Relaxed structures: amorphous Ge19Sb17Se64

A learned potential made each cell by melting and quenching, and DFT then relaxed it at 0 K.

A cell of the glass, with its volume free (Ge19Sb16Se63), relaxed in r2SCAN+rVV10:
98
Lattice="14.5622 0 0 0 14.5622 0 0 0 14.5622" pbc="T T T"
Se 6.111 13.332 0.056
Se 13.042 6.45 0.26
Se 11.934 13.601 0.292
Se 3.492 6.877 0.589
Ge 11.897 4.436 0.802
Se 8.742 11.428 0.794
Ge 4.559 11.931 1.131
Se 9.617 5.084 1.188
Ge 3.297 9.141 1.359
Se 12.391 10.101 1.644
Sb 11.268 7.757 1.817
Se 1.912 5.799 1.911
Se 5.51 9.874 1.892
Se 9.449 1.153 2.133
Sb 12.962 1.317 2.415
Sb 1.17 11.834 2.387
Ge 10.314 10.917 2.499
Se 0.921 0.719 2.635
Se 13.176 3.886 2.693
Ge 9.02 3.41 2.765
Se 6.811 4.293 2.96
Se 1.631 9.311 3.01
Se 3.471 12.954 2.957
Se 9.024 9.223 3.593
Se 5.973 0.776 3.865
Ge 3.027 5.559 4.042
Se 4.908 7.005 4.036
Se 10.813 12.665 3.978
Se 12.402 7.001 4.115
Ge 5.815 2.979 4.692
Se 3.469 3.322 4.671
Se 10.147 3.563 4.817
Ge 0.253 14.482 4.771
Se 12.661 0.861 4.937
Se 6.842 11.942 4.857
Se 0.308 12.116 4.883
Se 12.651 9.065 5.221
Se 1.177 6.191 5.405
Ge 9.071 12.4 5.583
Ge 6.531 14.124 5.818
Sb 8.409 5.163 5.871
Sb 10.188 8.744 5.925
Ge 4.791 7.698 6.299
Se 8.778 0.022 6.466
Se 1.651 0.776 6.46
Sb 3.026 13.128 6.518
Se 3.534 9.664 6.581
Se 6.851 3.281 6.822
Se 6.929 8.42 6.997
Se 9.745 10.921 7.315
Ge 2.001 5.871 7.613
Se 5.124 14.351 7.674
Se 11.734 1.775 7.778
Se 10.171 5.53 7.822
Se 4.327 5.947 7.846
Sb 5.541 10.4 8.149
Se 12.86 12.596 8.356
Se 0.915 4.001 8.582
Se 1.183 7.929 8.605
Se 1.938 12.144 8.64
Sb 13.338 6.871 9.071
Sb 11 14.209 9.134
Sb 0.248 14.064 9.265
Ge 8.962 5.145 9.824
Se 12.419 9.158 9.789
Sb 11.578 2.998 10.015
Se 7.072 6.552 10.093
Se 4.616 9.162 10.247
Se 8.888 2.829 10.27
Se 3.023 1.196 10.418
Sb 5.623 2.993 10.473
Ge 2.074 3.398 10.698
Se 7.543 11.662 10.734
Sb 9.056 9.587 11.041
Se 12.248 0.772 11.144
Ge 1.776 7.535 11.139
Se 4.263 12.945 11.22
Se 3.915 4.772 11.268
Se 1.145 9.879 11.397
Se 13.92 6.324 11.548
Se 10.216 5.949 11.711
Se 0.23 13.264 11.784
Se 11.003 11.199 11.951
Sb 5.482 10.838 12.113
Ge 1.437 0.685 12.231
Se 0.36 2.837 12.315
Sb 12.381 8.403 12.343
Sb 7.767 6.223 12.607
Se 6.096 1.867 12.707
Se 8.974 14.443 12.966
Ge 4.697 14.485 13.002
Se 8.01 8.718 13.276
Se 14.466 9.616 13.363
Se 11.763 2.746 13.673
Ge 10.129 12.502 13.743
Se 2.659 0.297 14.217
Se 2.853 10.924 14.326
Ge 10.454 0.927 14.525

A cell of the glass, with its volume free (Ge19Sb18Se65), relaxed in r2SCAN+rVV10:
102
Lattice="14.656 0 0 0 14.656 0 0 0 14.656" pbc="T T T"
Se 2.823 1.845 0.327
Ge 7.159 4.509 0.343
Sb 7.728 12.052 0.301
Se 14.644 13.703 0.323
Sb 0.266 1.692 0.402
Se 7.945 6.748 0.681
Se 11.605 7.548 0.654
Se 9.412 14.04 0.709
Se 8.703 2.826 0.949
Se 4.427 8.439 1.04
Se 0.419 8.076 1.133
Ge 2.542 6.994 1.229
Se 9.069 10.064 1.288
Sb 0.564 10.907 1.255
Sb 10.788 4.356 1.57
Se 5.782 0.717 1.731
Se 5.324 4.541 1.859
Se 13.961 4.999 1.913
Ge 5.937 6.817 1.926
Se 10.964 13.139 2.163
Sb 3.257 0.602 2.56
Se 0.161 1.222 3.005
Se 2.547 11.292 2.971
Se 13.545 11.124 3.231
Se 11.472 2.504 3.276
Se 2.456 6.159 3.428
Ge 13.712 3.268 3.494
Ge 0.017 6.833 3.467
Se 7.32 12.179 3.47
Ge 6.662 14.482 3.71
Se 3.193 2.858 3.863
Se 6.101 7.429 4.221
Se 9.338 5.259 4.321
Se 9.865 7.542 4.256
Sb 9.638 12.992 4.41
Se 8.689 0.746 4.489
Ge 0.817 11.37 4.614
Sb 3.342 8.826 5.048
Ge 7.157 5.548 5.273
Se 4.994 14.508 5.426
Ge 4.601 2.225 5.584
Se 0.048 3.912 5.555
Se 1.026 13.446 5.745
Se 6.793 3.246 5.813
Sb 13.17 14.185 5.764
Se 0.921 9.457 6.036
Se 4.636 10.938 6.108
Ge 9.279 8.01 6.526
Sb 12.76 5.294 6.573
Se 8.467 10.229 6.741
Se 11 3.334 6.896
Se 3.845 7.101 6.935
Se 12.294 12.015 6.889
Se 7.653 6.504 7.39
Se 3.27 2.65 7.484
Se 13.85 0.819 7.938
Se 11.158 8.111 7.939
Sb 5.677 9.611 8.029
Se 10.087 0.142 8.431
Ge 2.01 7.756 8.463
Se 6.381 0.728 8.618
Ge 11.768 1.844 8.561
Se 13.833 5.519 8.877
Sb 13.973 12.28 8.901
Sb 9.942 10.148 9.01
Sb 5.253 3.013 9.184
Se 14.013 9.601 9.158
Se 3.281 9.858 9.412
Se 6.432 11.85 9.355
Se 2.803 13.783 9.424
Ge 11.338 5.007 9.608
Ge 8.434 1.301 9.708
Se 8.499 3.665 9.697
Ge 1.834 1.385 9.884
Se 3.05 5.791 10.128
Se 8.275 8.654 10.405
Se 12.032 2.801 10.687
Se 12.128 12.829 10.66
Se 5.004 6.745 10.999
Se 12.659 9.13 11.041
Sb 4.677 14.179 11.114
Ge 7.178 10.6 11.224
Se 3.902 2.127 11.324
Ge 3.942 8.812 11.443
Se 10.691 6.29 11.725
Se 0.371 0.936 11.916
Se 0.82 11.556 11.91
Se 8.529 0.749 11.993
Ge 13.117 11.241 12.087
Sb 1.304 6.036 12.224
Sb 9.047 3.328 12.309
Se 1.822 8.543 12.534
Se 8.741 11.875 12.451
Se 6.555 4.085 12.792
Se 5.483 10.014 12.785
Ge 1.207 13.664 12.929
Se 3.51 13.363 13.342
Sb 12.591 6.035 13.388
Sb 10.374 9.332 13.821
Se 12.029 3.555 14.073
Se 2.624 5.19 14.27
Se 12.23 11.207 14.265

A cell of the glass, with its volume free (Ge19Sb16Se63), relaxed in r2SCAN+rVV10:
98
Lattice="14.5369 0 0 0 14.5369 0 0 0 14.5369" pbc="T T T"
Ge 9.661 0.682 0.173
Se 5.891 8.949 0.159
Se 1.34 11.281 0.24
Sb 0.924 8.726 0.477
Se 1.174 0.315 0.555
Se 10.075 9.752 0.643
Ge 4.782 3.482 0.663
Se 6.734 12.996 0.807
Ge 12.056 8.548 1.078
Se 4.502 12.391 1.146
Se 2.541 4.024 1.215
Sb 7.165 6.917 1.352
Sb 11.496 11.818 1.47
Se 14.106 3.629 1.845
Ge 7.854 2.554 1.915
Ge 5.052 10.229 1.942
Se 11.764 6.407 1.999
Sb 11.829 2.429 2.249
Se 9.088 0.631 2.537
Se 5.61 2.467 2.652
Se 13.145 9.981 2.658
Se 8.864 4.516 2.849
Se 3.102 9.171 2.831
Sb 0.762 1.553 2.862
Se 5.383 6.595 3.224
Se 13.005 0.515 3.543
Se 6.915 10.36 3.499
Se 0.631 6.592 3.599
Se 10.193 12.314 3.637
Sb 12.724 6.947 4.414
Ge 6.351 8.317 4.635
Sb 10.613 10.022 4.747
Se 3.611 12.375 4.773
Sb 7.291 4.815 4.908
Se 6.388 14.438 4.885
Se 12.005 4.505 4.983
Ge 3.15 10.119 5.033
Se 1.429 3.561 5.463
Se 8.264 7.199 5.452
Ge 5.834 12.106 5.782
Sb 1.707 6.979 5.925
Se 0.704 14.01 5.989
Se 1.184 9.573 6.171
Se 4.795 8.887 6.317
Se 8.724 10.609 6.525
Se 12.334 10.82 6.578
Sb 2.263 1.439 6.758
Se 9.045 3.903 6.837
Sb 13.737 4.029 6.871
Se 11.837 1.031 7.046
Ge 6.288 0.438 7.137
Se 14.115 6.607 7.343
Se 5.391 2.603 7.486
Ge 13.907 0.119 7.836
Ge 10.526 10.474 8.06
Ge 7.175 3.997 8.244
Se 5.985 6.068 8.152
Se 4.641 13.491 8.16
Se 8.166 14.076 8.323
Se 10.222 8.184 8.612
Se 0.833 1.659 8.923
Se 13.902 12.568 8.973
Sb 10.691 2.016 9.176
Se 6.86 10.517 9.397
Se 12.212 4.111 9.568
Se 3.554 8.276 9.612
Ge 6.49 12.897 9.574
Se 10.226 11.788 10.057
Se 11.955 7.832 10.215
Sb 2.856 11.54 10.393
Ge 5.873 5.67 10.49
Se 7.408 3.825 10.614
Ge 12.225 13.004 10.571
Se 0.315 6.329 10.846
Ge 5.387 9.251 10.837
Se 12.086 0.786 10.986
Sb 10.708 5.698 11.031
Se 0.822 10.095 11.065
Se 3.807 4.838 11.25
Ge 2.557 6.882 11.368
Se 6.848 7.547 11.629
Se 6.328 13.916 11.681
Se 1.957 13.539 11.789
Se 0.776 3.011 12.329
Se 4.369 10.666 12.413
Ge 0.535 11.842 12.631
Se 12.796 12.372 12.813
Sb 7.325 11.953 13.059
Se 11.848 5.022 13.209
Sb 14.476 5.321 13.277
Se 4.384 1.862 13.521
Se 13.318 8.493 13.565
Se 9.667 13.104 13.632
Se 2.78 7.426 13.654
Ge 2.091 2.27 14.143
Se 8.142 2.431 14.096
Se 6.099 5.214 14.214
Se 11.909 1.246 14.461

A cell of the glass, with its volume free (Ge19Sb18Se65), relaxed in r2SCAN+rVV10:
102
Lattice="14.6816 0 0 0 14.6816 0 0 0 14.6816" pbc="T T T"
Sb 12.439 3.138 0.142
Se 9.834 7.312 0.077
Se 2.888 6.762 0.187
Se 4.273 0.554 0.298
Se 8.012 3.843 0.296
Ge 3.621 2.854 0.361
Sb 5.405 5.904 0.501
Se 14.012 7.298 0.55
Ge 14.097 9.613 0.506
Se 13.882 13.544 0.515
Se 1.257 2.634 0.721
Se 10.843 1.223 0.844
Se 7.584 13.844 1.003
Ge 6.464 9.325 1.474
Se 8.701 10.178 1.673
Ge 9.617 3.007 1.872
Se 4.682 3.969 2.139
Se 11.433 4.53 2.098
Se 2.389 12.553 2.053
Ge 3.283 0.159 2.407
Se 5.33 11.126 2.527
Ge 7.507 12.047 2.532
Ge 14.652 12.576 2.54
Se 6.003 7.314 2.616
Se 14.082 10.313 2.793
Se 1.606 1.789 2.902
Se 11.229 12.93 2.896
Sb 14.577 5.44 3.451
Se 8.336 2.289 3.696
Se 2.01 6.878 3.882
Se 4.947 14.536 4.011
Se 12.936 7.269 4.281
Se 12.363 1.797 4.451
Se 14.658 13.634 4.621
Ge 12.303 14.178 4.646
Ge 10.19 11.97 4.811
Se 7.906 12.592 4.821
Se 10.565 9.644 4.915
Se 10.397 4.869 5.199
Se 3.475 9.429 5.337
Sb 0.972 8.74 5.394
Se 6.129 5.296 5.528
Se 6.789 9.302 5.644
Sb 10.096 2.368 5.667
Se 14.47 4.241 5.786
Sb 3.031 11.955 5.834
Sb 4.217 1.633 5.903
Sb 12.529 5.809 6.452
Se 11.255 13.201 6.534
Ge 8.936 9.389 6.639
Ge 6.745 7.225 6.807
Se 6.504 0.881 6.907
Sb 3.927 5.461 6.902
Se 2.563 0.147 7.265
Se 1.001 11.482 7.43
Se 4.984 11.814 7.573
Se 8.951 7.28 7.706
Se 1.038 7.395 7.711
Se 12.526 9.51 7.838
Se 13.777 0.077 8.163
Se 8.189 4.075 8.188
Se 9.128 11.149 8.222
Se 4.186 3.377 8.529
Se 5.058 7.179 8.464
Ge 6.411 2.595 8.573
Se 11.725 3.416 8.627
Se 9.464 0.478 8.909
Sb 4.339 13.891 8.974
Ge 14.146 8.391 9.17
Sb 2.501 10.355 9.24
Se 0.747 3.18 9.392
Ge 13.376 1.98 9.509
Ge 10.99 10.31 9.503
Sb 9.555 2.821 10.068
Se 13.149 6.478 10.229
Sb 13.76 13.383 10.397
Se 6.345 9.515 10.577
Se 11.364 12.399 10.624
Se 2.8 12.576 10.634
Ge 0.393 5.148 10.685
Sb 7.819 14.247 10.673
Se 6.531 1.869 10.835
Se 2.462 6.332 10.764
Se 10.447 8.413 10.775
Se 0.385 9.854 10.767
Se 12.893 0.927 11.586
Se 7.931 5.787 11.733
Ge 8.138 8.364 12.17
Sb 6.076 11.156 12.478
Se 8.663 11.368 12.505
Se 8.989 0.525 12.767
Se 11.287 4.3 12.762
Se 4.125 3.671 12.885
Se 0.305 4.56 13.013
Ge 2.511 5.445 12.99
Sb 12.013 7.705 13.327
Ge 9.268 5.315 13.582
Se 5.734 8.98 13.942
Se 12.237 10.269 13.895
Se 1.47 10.257 14.117
Sb 1.519 12.818 14.195
Sb 9.586 13.118 14.201

A cell of the glass, with its volume free (Ge19Sb16Se63), relaxed in r2SCAN+rVV10:
98
Lattice="14.4873 0 0 0 14.4873 0 0 0 14.4873" pbc="T T T"
Ge 14.369 9.359 0.035
Se 13.264 3.256 0.396
Ge 7.911 8.495 0.428
Se 0.452 13.964 0.581
Se 11.303 14.16 0.619
Se 6.295 6.78 0.768
Se 1.676 10.75 0.834
Se 4.853 10.331 0.94
Ge 13.036 12.58 0.89
Se 2.743 7.055 1.167
Sb 9.103 3.915 1.307
Se 10.13 8.452 1.311
Se 7.144 10.498 1.414
Se 13.531 7.894 1.666
Ge 4.722 8.143 1.913
Se 3.603 0.69 2.067
Se 7.238 2.414 2.388
Sb 2.258 3.093 2.528
Ge 1.033 7.227 2.83
Se 4.438 4.313 2.988
Ge 1.025 10.817 3.101
Se 13.13 11.54 3.162
Se 10.682 3.007 3.26
Se 13.629 1.02 3.421
Se 9.431 13.664 3.459
Ge 9.819 7.916 3.593
Ge 8.916 1.505 3.761
Se 8.215 6.165 3.841
Se 0.476 5.293 3.909
Se 1.933 12.685 4.239
Se 4.894 8.328 4.301
Ge 14.183 13.458 4.368
Se 1.437 8.969 4.45
Se 11.875 7.343 4.587
Se 8.711 9.646 4.799
Se 5.823 12.773 4.833
Sb 5.058 2.167 4.979
Ge 7.118 7.86 5.039
Se 2.349 2.397 5.11
Sb 12.036 1.275 5.489
Sb 3.13 5.03 5.66
Sb 8.234 13.254 5.739
Se 8.168 1.387 6.035
Se 13.13 13.507 6.444
Se 13.523 3.101 6.505
Se 5.572 4.235 6.457
Se 9.742 4.7 6.562
Sb 10.988 7.756 7.023
Ge 4.909 13.218 6.995
Se 3.51 7.544 7.14
Se 12.375 9.997 7.095
Se 4.53 0.967 7.393
Se 7.173 7.441 7.359
Sb 5.38 9.365 7.58
Ge 11.824 4.273 7.666
Se 3.17 11.704 7.72
Se 1.824 4.617 8.064
Se 12.893 6.317 8.119
Se 6.536 12.501 8.599
Sb 8.697 4.162 8.894
Se 0.98 8.539 8.944
Sb 0.268 12.447 9.018
Ge 2.456 6.641 9.07
Ge 11.57 10.695 9.19
Se 9.221 10.74 9.34
Se 1.46 0.223 9.43
Se 10.916 2.863 9.401
Se 12.196 12.931 9.644
Se 9.374 6.516 9.824
Se 5.186 9.237 10.109
Sb 4.534 11.742 10.107
Sb 14.081 1.862 10.173
Se 4.732 2.758 10.285
Sb 5.592 5.209 10.252
Se 12.178 9.186 10.939
Se 8.952 0.097 10.976
Ge 0.073 9.333 10.967
Se 3.456 6.337 11.245
Se 0.97 3.653 11.443
Se 1.005 11.489 11.352
Sb 9.315 12.091 11.61
Sb 6.402 14.412 11.588
Se 12.757 0.543 12.044
Ge 3.08 2.721 11.998
Ge 8.858 6.31 12.112
Se 6.768 11.853 12.209
Se 7.112 4.708 12.375
Se 2.981 0.429 12.638
Se 8.266 8.591 12.562
Sb 11.643 3.577 12.787
Se 0.723 7.989 12.789
Se 10.756 5.971 13.513
Se 9.618 2.292 13.824
Se 12.601 10.823 13.868
Se 3.858 3.662 14.04
Se 6.566 0.652 14.078
Ge 13.213 0.972 14.329
Ge 4.321 1.31 14.445

A cell of the glass, with its volume free (Ge19Sb18Se65), relaxed in r2SCAN+rVV10:
102
Lattice="14.5624 0 0 0 14.5624 0 0 0 14.5624" pbc="T T T"
Se 13.701 4.094 0.126
Sb 1.24 2.711 0.407
Se 9.134 11.438 0.443
Sb 12.103 1.915 0.683
Ge 7.893 7.72 0.709
Se 11.981 8.767 1.327
Se 14.43 0.767 1.736
Se 3.366 10.951 1.82
Se 5.677 1.999 1.907
Sb 1.749 8.914 1.938
Sb 12.472 11.273 1.869
Ge 5.233 14.192 1.957
Se 6.55 9.075 2.081
Se 9.507 6.723 2.218
Se 2.895 14.402 2.503
Se 2.196 3.846 2.576
Se 11.456 14.133 2.606
Sb 8.24 4.5 2.682
Sb 8.689 13.335 2.719
Se 11.261 3.252 2.786
Ge 3.619 2.044 3.105
Se 14.145 6.421 3.223
Ge 12.874 8.415 3.483
Se 6.045 12.908 3.712
Se 6.171 5.851 3.941
Se 14.01 10.48 3.861
Ge 10.757 1.277 4.086
Se 2.995 7.944 4.085
Sb 7.743 8.153 4.214
Se 9.543 11.284 4.165
Se 8.547 0.707 4.639
Se 9.268 4.232 5.042
Ge 1.117 6.865 4.987
Se 11.152 8.204 5.126
Sb 14.412 1.709 5.418
Se 0.588 13.761 5.363
Se 3.911 2.104 5.454
Se 6.012 9.596 5.81
Se 1.75 4.826 6.04
Sb 3.909 14.107 5.953
Se 11.949 1.427 6.113
Sb 6.982 4.587 6.214
Sb 8.182 11.93 6.303
Se 12.439 4.91 6.441
Se 0.141 8.297 6.612
Ge 12.566 7.252 6.759
Se 12.681 11.199 6.989
Se 8.154 6.696 7.155
Se 2.003 11.155 7.443
Ge 14.49 4.545 7.54
Se 4.255 6.682 7.582
Ge 6.23 8.027 7.561
Se 9.908 13.603 7.588
Se 6.05 14.317 7.588
Sb 0.027 12.881 7.787
Se 9.154 10.066 7.853
Se 0.093 2.242 7.986
Se 9.012 2.8 8.096
Se 2.584 0.216 8.198
Ge 10.867 11.601 8.476
Se 11.512 7.623 8.88
Ge 4.508 14.189 9.376
Se 0.279 5.821 9.508
Sb 8.469 0.629 9.61
Se 6.253 8.778 9.804
Ge 2.563 10.966 9.751
Sb 3.404 3.383 9.916
Ge 4.347 7.331 9.879
Sb 13.583 9.783 9.982
Ge 9.383 3.936 10.171
Ge 12.565 5.893 10.242
Se 11.763 3.667 10.38
Se 8.637 6.167 10.485
Se 4.551 12.082 10.504
Se 2.546 8.731 10.632
Se 10.795 0.501 10.692
Se 11.503 11.175 10.717
Se 0.68 11.688 10.99
Se 4.571 1.265 11.137
Sb 1.416 0.458 11.394
Se 7.711 2.708 11.354
Se 4.229 5.458 11.364
Se 1.427 3.072 11.553
Se 8.044 12.711 11.683
Se 13.92 8.61 12.3
Se 12.39 6.824 12.4
Se 13.571 0.384 12.601
Ge 8.75 6.142 12.867
Sb 10.196 13.629 12.862
Se 5.969 9.857 13.345
Se 9.277 8.398 13.449
Se 2.409 14.098 13.621
Se 10.088 4.406 13.742
Sb 3.425 10.415 13.819
Ge 7.205 11.828 13.776
Ge 8.045 2.934 13.879
Se 6.669 6.024 14.131
Se 2.908 7.932 14.348
Se 5.795 13.714 14.261
Ge 0.179 13.855 14.347
Se 9.224 0.862 14.523
Se 14.263 11.556 14.521
